Relaxed crystal structures

Cd3V2O8 (P-1), relaxed in r2SCAN:
{"group": "P-1", "cell": {"a": 5.664, "b": 5.193, "c": 6.906, "alpha": 67.13, "beta": 80.27, "gamma": 66.56}, "sites": [["Cd", "1a", 0, 0, 0], ["Cd", "2i", 0.2343, 0.1713, 0.3609], ["V", "2i", 0.3772, 0.4156, 0.7788], ["O", "2i", 0.8375, 0.2138, 0.3161], ["O", "2i", 0.3212, 0.6039, 0.1858], ["O", "2i", 0.2479, 0.2369, 0.0061], ["O", "2i", 0.3942, 0.2343, 0.6131]]}

Cd3V2O8 (C2/m), relaxed in r2SCAN:
{"group": "C2/m", "cell": {"a": 10.041, "b": 5.611, "c": 6.403, "beta": 112.88}, "sites": [["Cd", "2a", 0, 0, 0], ["Cd", "4i", 0.1606, 0, 0.5639], ["V", "4i", 0.3838, 0, 0.1916], ["O", "4i", 0.3103, 0, 0.9101], ["O", "4i", 0.2493, 0, 0.2979], ["O", "8j", 0.486, 0.2576, 0.2774]]}

Cd3V2O8 (C2/m), relaxed in r2SCAN:
{"group": "C2/m", "cell": {"a": 10.41, "b": 5.719, "c": 7.671, "beta": 132.38}, "sites": [["Cd", "2a", 0, 0, 0], ["Cd", "4i", 0.3671, 0, 0.5681], ["V", "4i", 0.2268, 0, 0.8136], ["O", "4i", 0.027, 0, 0.7201], ["O", "4i", 0.3695, 0, 0.1074], ["O", "8j", 0.223, 0.2574, 0.2748]]}

Cd3V2O8 (C2/m), relaxed in r2SCAN:
{"group": "C2/m", "cell": {"a": 10.227, "b": 6.502, "c": 5.538, "beta": 111.21}, "sites": [["Cd", "2a", 0, 0, 0], ["Cd", "4h", 0.5, 0.2318, 0.5], ["V", "4i", 0.3125, 0, 0.868], ["O", "4i", 0.125, 0, 0.7409], ["O", "4i", 0.3678, 0, 0.1972], ["O", "8j", 0.1281, 0.2849, 0.2337]]}
